Relaxed surfaces of La2NiO4 (P42/ncm)

Miller indices refer to the conventional cell with roughly a = 5.5 Å, c = 12.5 Å. A slab's termination, or an adsorbate's site, needn't be the most stable one. Unless it was free, the lattice is the bulk crystal's, which may come from another functional.

A (100) slab (16 La, 8 Ni and 32 O atoms), relaxed in r2SCAN+U with the first 24 atoms held:
56
Lattice="5.5488 0 0 0 12.4342 0 0 0 26.7375" pbc="T T F"
O 0.218 2.212 11.764
O 2.557 8.429 11.764
La 2.716 1.698 11.924
La 0.058 7.915 11.924
Ni 0 0 11.982
La 5.491 4.519 12.04
Ni 2.774 6.217 11.982
La 2.832 10.736 12.04
O 2.992 4.005 12.199
O 5.331 10.223 12.199
O 1.387 0 13.369
O 4.162 0.246 13.369
O 1.387 6.217 13.369
O 4.162 6.463 13.369
O 5.331 4.005 14.538
O 2.992 10.223 14.538
La 2.832 4.519 14.698
La 5.491 10.736 14.698
Ni 2.774 0 14.756
La 0.058 1.698 14.814
Ni 0 6.217 14.756
La 2.716 7.915 14.814
O 2.557 2.212 14.974
O 0.218 8.429 14.974
O 4.707 0.035 8.114
O 3.615 6.252 8.113
Ni 5.364 6.188 9.174
Ni 2.959 12.405 9.174
La 0.05 1.754 9.34
La 2.897 4.461 9.293
La 2.724 7.971 9.34
La 5.426 10.678 9.293
O 2.621 2.084 9.414
O 5.285 4.075 9.366
O 0.153 8.301 9.413
O 3.038 10.292 9.366
O 1.447 6.033 10.421
O 1.327 12.25 10.421
O 4.086 0.041 10.736
O 4.238 6.259 10.736
O 1.451 5.968 16.01
O 1.324 12.185 16.01
O 4.116 0.086 16.312
O 4.207 6.303 16.312
O 0.26 2.138 17.244
O 2.515 8.356 17.244
La 2.685 1.798 17.42
La 5.489 4.498 17.438
La 0.089 8.016 17.42
La 2.834 10.716 17.438
O 3.023 4.124 17.506
O 5.299 10.341 17.507
Ni 2.582 6.159 17.568
Ni 0.193 12.377 17.568
O 0.838 6.184 18.622
O 1.936 12.401 18.622

A (100) slab (16 La, 8 Ni and 32 O atoms), relaxed in r2SCAN+U with the first 24 atoms held:
56
Lattice="5.5488 0 0 0 12.4342 0 0 0 26.7375" pbc="T T F"
O 0.218 2.212 11.764
O 2.557 8.429 11.764
La 2.716 1.698 11.924
La 0.058 7.915 11.924
Ni 0 0 11.982
La 5.491 4.519 12.04
Ni 2.774 6.217 11.982
La 2.832 10.736 12.04
O 2.992 4.005 12.199
O 5.331 10.223 12.199
O 1.387 0 13.369
O 4.162 0.246 13.369
O 1.387 6.217 13.369
O 4.162 6.463 13.369
O 5.331 4.005 14.538
O 2.992 10.223 14.538
La 2.832 4.519 14.698
La 5.491 10.736 14.698
Ni 2.774 0 14.756
La 0.058 1.698 14.814
Ni 0 6.217 14.756
La 2.716 7.915 14.814
O 2.557 2.212 14.974
O 0.218 8.429 14.974
O 4.697 0.066 8.113
O 1.927 6.157 8.115
Ni 0.178 6.154 9.172
Ni 2.947 12.413 9.172
La 0.039 1.785 9.327
O 5.295 4.108 9.261
La 2.824 4.474 9.299
La 2.67 7.986 9.333
O 3.021 10.309 9.336
La 5.419 10.705 9.295
O 2.588 2.103 9.433
O 0.218 8.331 9.47
O 4.107 6.288 10.43
O 1.321 12.253 10.419
O 4.08 0.037 10.734
O 1.319 5.981 10.728
O 4.08 6.255 16.004
O 1.319 12.198 16.01
O 4.107 0.071 16.307
O 1.321 6.035 16.319
O 0.218 2.114 17.267
O 2.588 8.32 17.304
La 2.67 1.769 17.404
O 3.021 4.092 17.402
La 5.419 4.487 17.442
La 0.039 8.002 17.41
La 2.824 10.691 17.438
O 5.295 10.326 17.476
Ni 2.947 6.196 17.565
Ni 0.178 12.371 17.566
O 4.697 6.283 18.625
O 1.927 12.374 18.622

A (100) slab (16 La, 8 Ni and 32 O atoms), relaxed in r2SCAN+U:
56
Lattice="5.5488 0 0 0 12.4342 0 0 0 26.8534" pbc="T T F"
La 3.105 10.856 8.079
O 5.064 10.262 8.242
La 2.466 1.961 8.288
O 3.106 4.016 8.332
Ni 3.135 5.871 8.268
O 4.029 0.513 8.905
O 1.308 0.121 9.12
O 4.253 6.989 9.141
O 1.697 6.254 9.452
O 2.871 10.356 10.272
Ni 0.055 6.518 10.5
La 0.074 10.703 10.463
Ni 2.724 0.072 10.563
O 2.439 2.189 10.689
La 2.769 7.951 10.731
La 5.483 1.647 10.845
La 2.797 4.526 10.859
O 5.187 3.855 11.06
O 0.292 8.527 11.057
O 4.168 12.401 11.916
O 4.145 6.342 11.97
O 1.402 12.275 12.022
O 1.304 6.103 12.096
La 5.443 4.542 13.337
O 2.627 8.416 13.262
O 0.137 2.135 13.409
O 2.912 4.087 13.439
Ni 2.759 6.327 13.438
La 0.065 7.943 13.383
Ni 5.532 12.328 13.412
La 2.667 1.68 13.513
La 2.839 10.713 13.468
O 5.402 10.239 13.589
O 4.076 0.118 14.753
O 4.177 6.381 14.829
O 1.393 6.253 14.932
O 1.37 12.314 14.882
O 2.411 2.367 15.789
O 3.067 10.128 15.792
La 0.02 1.695 15.99
La 2.709 4.575 16.005
La 5.544 10.703 16.119
O 5.214 4.033 16.16
Ni 5.5 6.15 16.286
La 2.849 7.952 16.387
Ni 2.829 12.135 16.351
O 0.099 8.298 16.577
O 4.472 12.401 17.396
O 4.086 6.101 17.73
O 1.479 11.661 17.711
O 1.257 5.707 17.945
O 0.33 2.204 18.516
Ni 0.362 0.349 18.581
La 5.242 4.26 18.563
O 2.292 8.393 18.608
La 0.332 7.8 18.771

A (112) slab (32 La, 16 Ni and 64 O atoms), relaxed in r2SCAN+U with the first 46 atoms held:
112
Lattice="7.8471 0 0 0 14.7033 0 0 0 29.3485" pbc="T T F"
O 3.924 13.738 12.095
La 0 6.941 12.178
La 2.044 3.553 12.263
La 5.803 3.553 12.263
O 1.654 11.339 12.537
O 6.193 11.339 12.537
Ni 0 1.07 13.015
O 1.962 1.07 13.015
Ni 3.924 1.07 13.015
O 5.885 1.07 13.015
O 1.962 8.421 13.015
O 5.885 8.421 13.015
O 1.654 5.504 13.494
O 6.193 5.504 13.494
La 2.044 13.29 13.768
La 5.803 13.29 13.768
O 3.924 3.104 13.935
La 0 9.901 13.852
La 3.924 9.814 13.991
O 0 2.776 14.456
O 3.924 7.166 14.543
O 0 14.518 14.543
Ni 1.962 7.374 14.674
Ni 5.885 7.374 14.674
O 3.924 0.231 14.806
O 0 7.583 14.806
O 3.924 11.973 14.892
La 0 4.935 15.358
O 0 11.644 15.413
La 3.924 4.847 15.496
La 1.88 1.459 15.581
La 5.967 1.459 15.581
O 2.27 9.245 15.855
O 5.577 9.245 15.855
O 1.962 6.327 16.333
O 5.885 6.327 16.333
Ni 0 13.679 16.333
O 1.962 13.679 16.333
Ni 3.924 13.679 16.333
O 5.885 13.679 16.333
O 2.27 3.41 16.812
O 5.577 3.41 16.812
La 1.88 11.196 17.086
La 5.967 11.196 17.086
La 3.924 7.807 17.17
O 0 1.01 17.253
O 0 6.741 8.122
O 3.924 6.595 8.215
La 1.893 5.651 9.02
La 5.954 5.651 9.02
La 3.924 8.772 9.033
La 0 8.888 8.962
O 0 1.166 9.221
O 1.976 10.115 9.285
O 5.871 10.115 9.285
O 2.013 3.325 9.598
O 5.834 3.325 9.598
Ni 0 3.064 9.744
Ni 3.924 3.287 9.814
O 2.009 13.104 9.848
O 5.838 13.104 9.848
O 2.096 7.494 10.392
O 5.752 7.494 10.392
La 1.808 0.555 10.453
La 6.039 0.555 10.453
La 3.924 12.031 10.54
O 0 5.118 10.634
La 0 12.046 10.619
O 3.924 1.909 11.141
O 3.923 4.887 11.051
O 0 9.323 11.26
Ni 1.953 9.483 11.316
Ni 5.894 9.483 11.316
O 3.924 9.585 11.403
O 0 2.473 11.6
O 0 14.089 11.73
La 3.924 6.995 12.121
La 0 7.748 17.281
O 3.924 0.656 17.67
O 3.924 12.326 17.771
O 0 5.096 17.939
Ni 1.972 5.268 17.989
Ni 5.875 5.268 17.989
O 3.923 5.492 18.102
O 0 9.877 18.138
O 0 12.826 18.283
La 3.924 2.723 18.727
O 3.923 9.588 18.679
La 0 2.71 18.753
La 2.112 14.12 18.935
La 5.735 14.12 18.935
O 1.67 7.177 19.14
O 6.177 7.178 19.14
Ni 0 11.277 19.638
Ni 3.924 11.691 19.605
O 1.902 1.642 19.708
O 5.945 1.642 19.708
O 1.966 11.46 19.661
O 5.881 11.46 19.66
O 1.953 4.495 19.841
O 5.894 4.495 19.842
O 3.923 13.587 20.168
La 0 5.694 20.355
La 2.088 9.159 20.354
La 5.759 9.159 20.354
La 3.923 5.755 20.469
Ni 1.967 3.01 21.144
Ni 5.879 3.01 21.144
O 0 9.587 21.056
O 3.923 3.394 21.291
O 0 3.452 21.305
O 3.923 7.912 21.298

A (111) slab (24 La, 12 Ni and 48 O atoms), relaxed in r2SCAN+U with the first 36 atoms held:
84
Lattice="7.8471 0 0 3.9236 13.0386 0 0 0 26.5675" pbc="T T F"
O 3.924 1.366 11.264
O 1.962 3.568 11.636
Ni 3.924 3.568 11.636
O 5.885 3.568 11.636
Ni 7.847 3.568 11.636
O 3.924 9.852 11.562
Ni 5.885 10.087 11.636
Ni 9.809 10.087 11.636
O 7.847 10.322 11.71
O 3.924 5.769 12.008
O 5.577 12.196 12.301
O 10.117 12.196 12.301
O 7.847 5.584 12.595
La 7.847 7.902 12.917
La 2.044 1.358 12.996
La 5.803 1.358 12.996
La 3.924 7.852 13.074
O 7.847 2.742 13.433
O 5.885 9.497 13.507
O 9.809 9.497 13.507
O 3.924 3.212 13.581
La 3.924 11.141 13.94
La 1.88 4.597 14.018
La 5.967 4.597 14.018
La 7.847 11.092 14.096
O 3.924 0.37 14.418
O 2.27 6.797 14.712
O 5.577 6.797 14.712
O 7.847 0.185 15.006
O 7.847 8.671 15.303
O 1.962 2.387 15.378
Ni 3.924 2.387 15.378
O 5.885 2.387 15.378
Ni 7.847 2.387 15.378
Ni 5.885 8.906 15.378
Ni 9.809 8.906 15.378
O 3.924 11.115 7.949
O 1.961 4.587 7.97
O 5.887 4.588 7.97
Ni 3.924 4.956 8.011
Ni 7.847 5.031 7.989
O 7.847 11.139 7.965
Ni 5.884 11.529 8.003
Ni 9.81 11.529 8.003
O 7.848 6.751 8.939
O 1.987 0.204 9.027
O 5.861 0.204 9.027
O 3.924 6.703 9.019
La 3.924 9.067 9.33
La 1.905 2.509 9.387
La 5.942 2.509 9.387
La 7.847 8.987 9.407
O 3.924 3.784 9.619
O 5.88 10.423 9.644
O 9.815 10.423 9.644
O 7.847 4.053 9.694
La 7.847 12.31 10.214
La 1.989 5.82 10.253
La 5.858 5.819 10.253
La 3.923 12.353 10.31
O 7.847 1.573 10.839
O 6.135 8.004 11.063
O 9.558 8.004 11.064
O 3.924 9.053 15.403
O 7.847 4.543 15.734
O 6.045 11.018 15.86
O 9.649 11.018 15.86
O 3.923 4.427 16.04
La 3.924 6.629 16.683
La 1.906 0.125 16.777
La 5.941 0.125 16.777
La 7.847 6.657 16.823
O 3.924 2.049 17.493
O 7.847 2.158 17.493
La 2.002 3.507 17.509
La 5.845 3.507 17.509
O 5.898 8.642 17.49
O 9.796 8.642 17.49
La 3.923 9.979 17.54
La 7.847 10.065 17.48
O 1.915 5.69 17.776
O 5.932 5.69 17.776
O 3.923 12.174 17.831
O 7.847 12.228 17.791

A (001) slab (8 La, 4 Ni and 16 O atoms), relaxed in r2SCAN+U:
28
Lattice="5.5488 0 0 0 5.5488 0 0 0 26.2804" pbc="T T F"
O 3.02 3.073 7.807
O 5.203 5.255 7.808
La 5.343 2.934 8.199
La 2.837 5.439 8.214
O 1.105 1.621 9.685
Ni 5.516 0.003 9.93
Ni 2.723 2.759 9.925
O 3.889 1.151 9.952
O 1.574 4.385 9.951
O 4.327 3.947 10.193
La 2.724 0.005 11.723
La 0.072 2.654 11.712
O 0.185 0.206 12.19
O 2.524 2.537 12.188
O 5.353 2.976 14.067
O 3.012 5.309 14.067
La 2.813 2.775 14.533
La 5.465 5.425 14.543
O 1.211 1.168 16.063
O 3.964 1.605 16.303
Ni 0.022 2.773 16.325
O 1.65 3.92 16.306
Ni 2.815 5.528 16.33
O 4.432 4.39 16.57
La 2.702 2.658 18.041
La 0.195 0.154 18.057
O 2.519 0.292 18.449
O 0.335 2.475 18.448

A (113) slab (32 La, 16 Ni and 64 O atoms), relaxed in r2SCAN+U:
112
Lattice="7.8471 0 0 3.9236 17.1219 0 0 0 27.0374" pbc="T T F"
O 5.909 14.489 7.889
O 7.861 6.707 8.278
O 4.045 2.519 8.363
O 3.918 8.388 8.394
O 9.799 16.608 8.351
O 5.77 17.109 8.44
La 4.053 15.63 8.794
La 7.624 15.694 8.765
La 2.087 6.956 9.087
La 5.775 6.986 9.055
Ni 3.977 4.278 9.239
Ni 5.891 13.181 9.246
O 2.006 4.575 9.266
O 5.886 4.671 9.308
Ni 7.859 4.755 9.337
O 7.903 12.857 9.253
O 3.83 13.136 9.313
La 5.761 1.583 9.436
La 2.121 1.898 9.493
Ni 9.773 13.145 9.474
La 3.939 10.315 9.583
La 7.842 10.399 9.705
O 7.796 2.972 10.303
O 9.853 11.441 10.388
O 5.847 11.51 10.365
O 3.941 0.25 10.549
O 6.206 8.725 10.599
O 9.459 8.709 10.606
O 3.913 6.245 10.697
O 11.722 17.015 10.844
O 3.933 3.363 10.94
O 5.987 14.429 10.937
O 7.908 5.849 11.088
O 9.676 14.343 11.058
La 5.958 4.301 11.822
La 3.918 13.049 11.835
La 1.944 4.338 11.883
O 3.921 10.091 11.933
La 7.781 13.071 11.874
Ni 7.847 1.782 11.995
Ni 5.876 10.361 12.048
O 1.956 1.812 12.072
Ni 3.927 1.775 12.113
O 5.893 1.799 12.093
Ni 9.808 10.344 12.064
O 7.842 10.588 12.111
La 7.847 7.78 12.33
La 5.795 16.385 12.317
La 9.869 16.358 12.327
La 3.94 7.638 12.507
O 3.949 14.822 13.266
O 3.909 0.318 13.43
O 7.885 3.573 13.35
O 5.633 6.094 13.52
O 5.965 9.042 13.517
O 9.73 9.017 13.521
O 5.627 11.995 13.461
O 10.061 11.965 13.517
O 7.862 0.62 13.608
O 2.22 6.065 13.576
O 7.81 14.487 13.687
O 3.899 3.238 13.772
La 3.907 10.422 14.53
La 2.052 1.675 14.721
La 5.825 1.702 14.71
La 7.848 10.28 14.707
O 7.853 7.472 14.926
Ni 3.92 16.285 14.925
O 9.801 16.261 14.944
Ni 1.971 7.699 14.989
Ni 5.886 7.715 14.973
O 5.891 16.248 14.965
Ni 7.847 16.278 15.043
O 3.926 7.969 15.104
La 3.929 5.011 15.203
La 7.913 4.989 15.163
La 5.903 13.722 15.155
La 9.737 13.759 15.216
O 7.786 12.21 15.949
O 6.019 3.717 15.98
O 1.86 3.631 16.101
O 3.914 14.696 16.098
O 3.972 1.045 16.193
O 3.935 11.815 16.34
O 9.488 9.335 16.438
O 6.235 9.351 16.431
O 7.829 0.688 16.488
O 5.841 6.619 16.65
O 2 6.55 16.672
O 7.898 15.088 16.735
La 7.852 7.661 17.333
La 3.908 7.745 17.454
La 5.726 16.162 17.545
Ni 5.921 4.915 17.563
La 9.933 16.477 17.601
O 4.017 4.924 17.724
Ni 7.835 13.305 17.7
O 9.808 13.389 17.73
Ni 1.956 4.879 17.792
O 7.791 5.203 17.784
O 5.842 13.485 17.772
Ni 3.87 13.782 17.799
La 5.76 11.104 17.95
La 9.919 11.074 17.983
La 3.794 2.43 18.243
La 8.071 2.366 18.272
O 2.077 0.951 18.598
O 3.929 9.672 18.643
O 5.896 1.452 18.686
O 3.802 15.541 18.674
O 7.834 11.353 18.759
O 1.938 3.571 19.148

A (111) slab (48 La, 24 Ni and 96 O atoms), relaxed in r2SCAN+U:
168
Lattice="13.6161 0 0 -4.5224 15.0285 0 0 0 26.8651" pbc="T T F"
O 5.282 5.657 7.393
O 2.238 13.01 7.713
O 9.046 13 7.73
O 12.462 1.719 7.763
La 0.228 0.083 8.496
La 6.02 4.021 8.633
La 4.975 7.44 8.628
La 3.671 11.537 8.6
La -3.154 11.552 8.595
La 2.625 15.01 8.642
La -0.778 3.678 8.681
La -1.849 7.619 8.732
O 9.169 0.68 9.435
O -1.073 12.024 9.406
O 5.745 12.058 9.393
O 2.331 0.734 9.533
O 1.218 4.438 9.517
O 9.682 7.002 9.515
O 0.145 8.223 9.511
Ni 0.918 12.6 9.49
Ni 7.811 12.61 9.537
Ni 11.194 1.33 9.566
O 8.048 4.497 9.596
O 6.947 8.189 9.55
Ni 4.339 1.336 9.693
O 4.002 3.268 9.65
O 10.746 3.292 9.731
Ni 3.145 5.024 9.668
Ni 10 5.084 9.719
O 2.849 6.969 9.674
Ni 2.168 8.833 9.705
Ni 8.898 8.797 9.687
O 1.686 10.745 9.695
O 8.507 10.707 9.681
O 0.563 14.56 9.696
O 7.468 14.554 9.808
O -2.538 9.428 9.894
O 4.193 9.503 9.873
O -1.439 5.789 10.027
O 6.491 1.922 10.095
O 5.387 5.706 10.329
O -3.665 13.074 10.423
O 3.127 13.254 10.365
O -0.37 2.116 10.48
La 6.32 10.161 10.9
La 8.636 2.545 10.986
La 0.726 6.364 11.026
La -0.429 10.175 10.957
La -1.553 13.901 10.984
La 5.333 13.899 10.975
La 1.84 2.561 11.061
La 7.551 6.386 11.072
O 0.611 12.486 11.506
O 7.431 12.469 11.529
O 10.804 1.227 11.557
O 4.154 1.283 11.623
O 2.924 4.968 11.61
O 8.797 8.733 11.631
O 1.969 8.759 11.636
O 9.853 5.056 11.653
La 11.742 3.432 12.136
La 4.923 3.545 12.136
La 2.626 11.127 12.087
La 9.42 11.137 12.058
La 1.534 14.771 12.113
La 8.36 14.817 12.144
La 3.813 7.235 12.176
La 10.624 7.281 12.298
O -0.828 8.017 12.602
O 5.907 8.14 12.634
O 1.428 0.46 12.719
O 4.856 11.474 12.677
O 8.149 0.51 12.83
O 7.075 4.099 12.833
O -1.997 11.557 12.808
O 0.216 4.206 12.906
Ni 3.416 1.028 13.433
Ni 10.224 1.028 13.433
O 8.403 6.635 13.432
O 1.677 6.653 13.443
Ni 1.155 8.542 13.433
Ni 7.963 8.542 13.433
O 0.633 10.432 13.423
O 7.523 10.45 13.433
Ni 0.019 12.29 13.391
Ni 6.814 12.286 13.394
O 6.2 14.149 13.397
O -0.567 14.16 13.393
O 2.877 2.924 13.472
O 9.727 2.936 13.468
Ni 2.291 4.794 13.475
Ni 9.112 4.798 13.471
O 12.3 1.546 14.035
O 2.094 12.879 13.959
O 8.851 12.986 14.032
O 5.405 1.596 14.146
O 4.307 5.527 14.057
O 11.071 5.611 14.188
O 10.019 8.944 14.231
O 3.138 9.068 14.263
La 5.302 9.803 14.567
La 7.566 2.267 14.721
La -1.503 9.85 14.689
La -2.613 13.539 14.729
La 4.185 13.653 14.729
La 0.776 2.314 14.752
La 6.506 5.948 14.807
La -0.316 5.957 14.778
O 2.679 0.773 15.242
O 0.341 8.326 15.23
O 7.129 8.351 15.235
O 6.073 12.029 15.212
O 9.644 0.829 15.308
O 8.496 4.616 15.336
O -0.614 12.117 15.255
O 1.699 4.598 15.359
La 1.584 10.721 15.839
La 8.375 10.699 15.793
La 0.471 14.524 15.805
La 3.863 3.184 15.881
La 10.593 3.186 15.89
La 2.739 6.91 15.908
La 7.291 14.54 15.879
La 9.607 6.923 15.965
O 5.975 4.011 16.442
O 2.68 14.968 16.385
O -0.817 3.831 16.5
O -3.077 11.379 16.536
O 0.342 0.134 16.77
O 3.75 11.296 16.838
O -1.883 7.582 16.992
O 4.848 7.657 16.971
O 8.458 2.53 17.057
Ni 5.926 12.001 17.146
O 5.18 13.792 17.134
Ni 2.494 0.72 17.173
O 1.747 2.525 17.169
O 0.624 6.339 17.17
O 7.419 6.377 17.184
Ni 0.142 8.252 17.16
Ni 7.028 8.288 17.178
O -0.539 10.116 17.191
Ni -0.835 12.06 17.198
O -1.692 13.817 17.215
Ni 9.254 0.726 17.299
O 4.502 1.322 17.332
Ni 8.116 4.475 17.328
O 8.98 8.896 17.315
O 1.093 12.647 17.348
O 7.878 12.588 17.269
O 11.28 1.376 17.43
Ni 1.392 4.485 17.376
O 2.165 8.861 17.354
O 6.245 10.082 17.35
O 10.181 5.027 17.472
O 3.383 5.061 17.459
La 4.16 9.465 18.133
La -0.315 2.075 18.223
La -2.665 9.644 18.237
La -3.71 13.063 18.232
La 3.088 13.407 18.184
La -1.361 5.547 18.265
La 5.464 5.533 18.27
La 6.605 1.973 18.369
O 7.987 0.337 19.102
O 6.881 4.085 19.135
O 0.072 4.075 19.152
O -2.972 11.427 19.472
